Relaxed structures from a DFT study of gaseous SO3; name: sulfur trioxide

They can include metastable forms and fragments. An ion may have rearranged or come apart. Learned potentials proposed many of the starting structures.

The neutral form of SO3 (3 O and 1 S atoms, singlet), relaxed in ωB97X-D3(BJ):
4
pbc="F F F"
S 0 0 0
O 0.389 -0.862 -1.058
O -0.023 1.405 -0.201
O -0.366 -0.543 1.259

The cation of SO3 (3 O and 1 S atoms, charge +1, doublet), relaxed in ωB97X-D3(BJ):
4
pbc="F F F"
S -0.003 -0.091 0.011
O 0.315 -0.803 -1.148
O 0.047 1.387 -0.163
O -0.359 -0.493 1.3

The anion of SO3 (3 O and 1 S atoms, charge -1, doublet), relaxed in ωB97X-D3(BJ):
4
pbc="F F F"
S -0.039 0.213 0.171
O 1.424 0.149 -0.009
O -0.778 0.582 -1.051
O -0.607 -0.943 0.889
